Relaxed crystal structures

Ba7Ir12B12 (R-3m), relaxed in r2SCAN:
{"group": "R-3m", "cell": {"a": 15.335, "c": 8.386}, "sites": [["Ba", "3a", 0, 0, 0], ["Ba", "18h", 0.1014, 0.8986, 0.691], ["Ir", "18g", 0.3305, 0, 0.5], ["Ir", "18h", 0.1267, 0.8733, 0.1378], ["B", "18f", 0.2272, 0, 0], ["B", "18f", 0.4405, 0, 0]]}

Ba3ThB24 (Im-3m), relaxed in r2SCAN:
{"group": "Im-3m", "cell": {"a": 8.431}, "sites": [["Th", "2a", 0, 0, 0], ["Ba", "6b", 0, 0.5, 0.5], ["B", "48k", 0.2496, 0.2496, 0.1013]]}

BaGa4B5 (P4/mmm), relaxed in r2SCAN:
{"group": "P4/mmm", "cell": {"a": 4.282, "c": 46.441}, "sites": [["Ba", "2g", 0, 0, 0.0457], ["Ba", "2g", 0, 0, 0.1368], ["Ba", "2g", 0, 0, 0.2279], ["B", "2h", 0.5, 0.5, 0.027], ["B", "2h", 0.5, 0.5, 0.0648], ["B", "2h", 0.5, 0.5, 0.1188], ["B", "2h", 0.5, 0.5, 0.1565], ["B", "2h", 0.5, 0.5, 0.2102], ["B", "4n", 0.2058, 0.5, 0], ["B", "8t", 0.2057, 0.5, 0.0918], ["B", "8t", 0.2047, 0.5, 0.1835], ["Ga", "2h", 0.5, 0.5, 0.2575], ["Ga", "4i", 0, 0.5, 0.2905], ["Ga", "2g", 0, 0, 0.3287], ["Ga", "2h", 0.5, 0.5, 0.3344], ["Ga", "4i", 0, 0.5, 0.3749], ["Ga", "2g", 0, 0, 0.4165], ["Ga", "2h", 0.5, 0.5, 0.4172], ["Ga", "4i", 0, 0.5, 0.4578], ["Ga", "1b", 0, 0, 0.5], ["Ga", "1d", 0.5, 0.5, 0.5]]}

BaMg4B5 (P4/mmm), relaxed in r2SCAN:
{"group": "P4/mmm", "cell": {"a": 4.314, "c": 52.137}, "sites": [["Ba", "2g", 0, 0, 0.0406], ["Ba", "2g", 0, 0, 0.1218], ["Ba", "2g", 0, 0, 0.2024], ["B", "2h", 0.5, 0.5, 0.0241], ["B", "2h", 0.5, 0.5, 0.0576], ["B", "2h", 0.5, 0.5, 0.1057], ["B", "2h", 0.5, 0.5, 0.1393], ["B", "2h", 0.5, 0.5, 0.1875], ["B", "4n", 0.2066, 0.5, 0], ["B", "8t", 0.2065, 0.5, 0.0817], ["B", "8t", 0.2062, 0.5, 0.1634], ["Mg", "2h", 0.5, 0.5, 0.2349], ["Mg", "4i", 0, 0.5, 0.2758], ["Mg", "2g", 0, 0, 0.3207], ["Mg", "2h", 0.5, 0.5, 0.3207], ["Mg", "4i", 0, 0.5, 0.3654], ["Mg", "2g", 0, 0, 0.4104], ["Mg", "2h", 0.5, 0.5, 0.4103], ["Mg", "4i", 0, 0.5, 0.455], ["Mg", "1b", 0, 0, 0.5], ["Mg", "1d", 0.5, 0.5, 0.5]]}

Na23Ba6B30 (P4/mmm), relaxed in r2SCAN:
{"group": "P4/mmm", "cell": {"a": 4.264, "c": 71.949}, "sites": [["Ba", "2g", 0, 0, 0.0295], ["Ba", "2g", 0, 0, 0.0886], ["Ba", "2g", 0, 0, 0.1471], ["B", "2h", 0.5, 0.5, 0.0175], ["B", "2h", 0.5, 0.5, 0.0418], ["B", "2h", 0.5, 0.5, 0.0767], ["B", "2h", 0.5, 0.5, 0.1012], ["B", "2h", 0.5, 0.5, 0.1363], ["B", "4n", 0.2055, 0.5, 0], ["B", "8t", 0.2055, 0.5, 0.0593], ["B", "8t", 0.2056, 0.5, 0.1187], ["Na", "2h", 0.5, 0.5, 0.1813], ["Na", "2g", 0, 0, 0.2116], ["Na", "2h", 0.5, 0.5, 0.2402], ["Na", "2g", 0, 0, 0.2688], ["Na", "2h", 0.5, 0.5, 0.2979], ["Na", "2g", 0, 0, 0.3268], ["Na", "2h", 0.5, 0.5, 0.3556], ["Na", "2g", 0, 0, 0.3845], ["Na", "2h", 0.5, 0.5, 0.4136], ["Na", "2g", 0, 0, 0.4423], ["Na", "2h", 0.5, 0.5, 0.471], ["Na", "1b", 0, 0, 0.5]]}

Na21Ba5B24 (P4/mmm), relaxed in r2SCAN:
{"group": "P4/mmm", "cell": {"a": 4.263, "c": 63.581}, "sites": [["Ba", "1a", 0, 0, 0], ["Ba", "2g", 0, 0, 0.0667], ["Ba", "2g", 0, 0, 0.1329], ["B", "2h", 0.5, 0.5, 0.0138], ["B", "2h", 0.5, 0.5, 0.0533], ["B", "2h", 0.5, 0.5, 0.0809], ["B", "2h", 0.5, 0.5, 0.1206], ["B", "8t", 0.2054, 0.5, 0.0335], ["B", "8t", 0.2055, 0.5, 0.1008], ["Na", "2h", 0.5, 0.5, 0.1716], ["Na", "2g", 0, 0, 0.2059], ["Na", "2h", 0.5, 0.5, 0.2384], ["Na", "2g", 0, 0, 0.2708], ["Na", "2h", 0.5, 0.5, 0.3037], ["Na", "2g", 0, 0, 0.3365], ["Na", "2h", 0.5, 0.5, 0.3691], ["Na", "2g", 0, 0, 0.4018], ["Na", "2h", 0.5, 0.5, 0.4347], ["Na", "2g", 0, 0, 0.4674], ["Na", "1d", 0.5, 0.5, 0.5]]}

Na23Ba6B30 (Pmmm), relaxed in r2SCAN:
{"group": "Pmmm", "cell": {"a": 4.254, "b": 4.26, "c": 73.618}, "sites": [["Ba", "2q", 0, 0, 0.0289], ["Ba", "2q", 0, 0, 0.0867], ["Ba", "2q", 0, 0, 0.1447], ["B", "2t", 0.5, 0.5, 0.0171], ["B", "2t", 0.5, 0.5, 0.0409], ["B", "2t", 0.5, 0.5, 0.075], ["B", "2t", 0.5, 0.5, 0.0989], ["B", "2t", 0.5, 0.5, 0.1331], ["B", "2k", 0.2053, 0.5, 0], ["B", "2o", 0.5, 0.2055, 0], ["B", "4x", 0.2053, 0.5, 0.058], ["B", "4v", 0.5, 0.2054, 0.058], ["B", "4x", 0.205, 0.5, 0.116], ["B", "4v", 0.5, 0.2052, 0.116], ["Na", "2r", 0, 0.5, 0.1927], ["Na", "2s", 0.5, 0, 0.2209], ["Na", "2r", 0, 0.5, 0.2489], ["Na", "2s", 0.5, 0, 0.2768], ["Na", "2r", 0, 0.5, 0.3046], ["Na", "2s", 0.5, 0, 0.3325], ["Na", "2r", 0, 0.5, 0.3604], ["Na", "2s", 0.5, 0, 0.3882], ["Na", "2r", 0, 0.5, 0.4162], ["Na", "2s", 0.5, 0, 0.4441], ["Na", "2r", 0, 0.5, 0.4721], ["Na", "1d", 0.5, 0, 0.5]]}

Na23Ba6B30 (P4mm), relaxed in r2SCAN:
{"group": "P4mm", "cell": {"a": 4.265, "c": 72.279}, "sites": [["Ba", "1a", 0, 0, 0.0294], ["Ba", "1a", 0, 0, 0.9705], ["Ba", "1a", 0, 0, 0.0884], ["Ba", "1a", 0, 0, 0.9117], ["Ba", "1a", 0, 0, 0.8535], ["Ba", "1b", 0.5, 0.5, 0.1778], ["B", "1b", 0.5, 0.5, 0.0173], ["B", "1b", 0.5, 0.5, 0.9825], ["B", "1b", 0.5, 0.5, 0.0416], ["B", "1b", 0.5, 0.5, 0.9582], ["B", "1b", 0.5, 0.5, 0.0762], ["B", "1b", 0.5, 0.5, 0.9235], ["B", "1b", 0.5, 0.5, 0.1007], ["B", "1b", 0.5, 0.5, 0.8992], ["B", "1b", 0.5, 0.5, 0.1347], ["B", "1b", 0.5, 0.5, 0.8642], ["B", "4f", 0.2056, 0.5, -0.0001], ["B", "4f", 0.2055, 0.5, 0.0589], ["B", "4f", 0.2055, 0.5, 0.9409], ["B", "4f", 0.2039, 0.5, 0.1179], ["B", "4f", 0.2056, 0.5, 0.8817], ["Na", "1a", 0, 0, 0.1387], ["Na", "1a", 0, 0, 0.2176], ["Na", "1b", 0.5, 0.5, 0.2453], ["Na", "1a", 0, 0, 0.2742], ["Na", "1b", 0.5, 0.5, 0.3027], ["Na", "1a", 0, 0, 0.3315], ["Na", "1b", 0.5, 0.5, 0.3601], ["Na", "1a", 0, 0, 0.3888], ["Na", "1b", 0.5, 0.5, 0.4174], ["Na", "1a", 0, 0, 0.4461], ["Na", "1b", 0.5, 0.5, 0.4747], ["Na", "1a", 0, 0, 0.5033], ["Na", "1b", 0.5, 0.5, 0.5321], ["Na", "1a", 0, 0, 0.5606], ["Na", "1b", 0.5, 0.5, 0.5892], ["Na", "1a", 0, 0, 0.618], ["Na", "1b", 0.5, 0.5, 0.6467], ["Na", "1a", 0, 0, 0.6752], ["Na", "1b", 0.5, 0.5, 0.7039], ["Na", "1a", 0, 0, 0.7327], ["Na", "1b", 0.5, 0.5, 0.7612], ["Na", "1a", 0, 0, 0.7895], ["Na", "1b", 0.5, 0.5, 0.8195]]}
